Relaxed point defects in MgAl2O4 (Fd-3m)

Each is one defect in a periodic cell, named by the atoms that it adds and removes. Nearby atoms may have rearranged, and its site needn't be the most stable one. Unless it was free, the lattice is the bulk crystal's, which may come from another functional.

Li in place of one Mg atom (Al24LiMg11O48, charge +1), loosely relaxed in r2SCAN:
84
Lattice="-8.0846 -4.0423 4.0423 -4.0423 4.0423 8.0846 -4.0423 8.0846 -4.0423" pbc="T T T"
Al -4.061 6.057 -2.035
Al -6.038 8.098 -2.03
O -5.976 6.142 -1.927
O -10.007 3.919 -0.101
O -4.166 6.136 -0.12
O -5.963 7.949 -0.11
Al -1.985 2.026 0.003
Al -8.134 4.053 0.031
Al -6.063 6.06 -0.014
O -3.908 1.914 0.114
O -6.209 4.171 0.123
O -8.015 5.984 0.167
Li -11.333 4.865 0.82
Mg -7.057 1.004 1.008
Mg -7.052 9.118 0.976
O -3.912 0.11 1.91
O -10.253 1.875 1.892
O -2.109 1.92 1.917
O -8.013 4.22 1.945
O -6.123 5.971 1.917
Al -4.011 2.028 2.013
Al -6.033 4.057 2.008
Al -7.938 6.09 2.042
O -8.191 -0.103 2.108
O -5.948 2.165 2.092
O -12.241 3.904 2.142
O -4.134 3.939 2.12
O -8.205 7.977 2.111
O -10.209 6.586 2.539
Mg -5.047 -1.012 3.01
Mg -9.127 3.014 2.98
Mg -4.993 7.051 3.06
O -10.106 7.74 3.69
O -8.181 -1.88 3.925
O -10.008 -0.097 3.904
O -4.159 2.139 3.917
O -5.942 3.97 3.902
O -8.208 6.164 3.928
Al -8.101 0.005 4.005
Al -6.075 2.095 3.964
Al -12.145 4.008 4.035
Al -4.006 4.042 4.033
Al -7.963 8.058 4.013
O -6.157 0.161 4.078
O -7.968 1.948 4.107
O -6.145 8.173 4.137
O -8.032 9.931 4.12
O -10.209 4.087 4.182
O -12.015 5.906 4.23
Al -10.091 5.872 4.249
Mg -11.101 1.009 5.049
Mg -7.054 5.038 5.068
Mg -11.204 9.115 5.092
O -7.964 0.19 5.896
Al -6.042 0.211 5.864
O -6.157 1.999 5.91
O -3.911 4.15 5.941
O -8.035 8.154 5.89
Al -8.104 2.057 6.023
O -12 4.125 5.979
O -10.204 5.927 6.038
Al -10.121 3.985 6.134
Al -12.156 6.032 6.111
Al -14.147 8.073 6.083
Al -6.054 8.065 6.055
O -9.994 2.118 6.185
O -8.207 3.943 6.171
O -14.047 6.152 6.196
O -5.943 6.172 6.16
O -12.225 7.949 6.194
Mg -9.003 -1.03 7.044
Mg -5.027 3.076 7.074
Mg -9.086 7.087 7.134
O -8.158 2.125 7.945
O -9.973 3.906 8.005
O -12.244 6.17 8.008
Al -10.077 1.987 8.097
Al -8.062 4.05 8.089
Al -14.153 6.081 8.093
O -10.167 0.078 8.192
O -11.976 1.893 8.204
O -6.158 4.158 8.191
O -10.177 1.891 9.989
Al -12.098 2.018 10.122
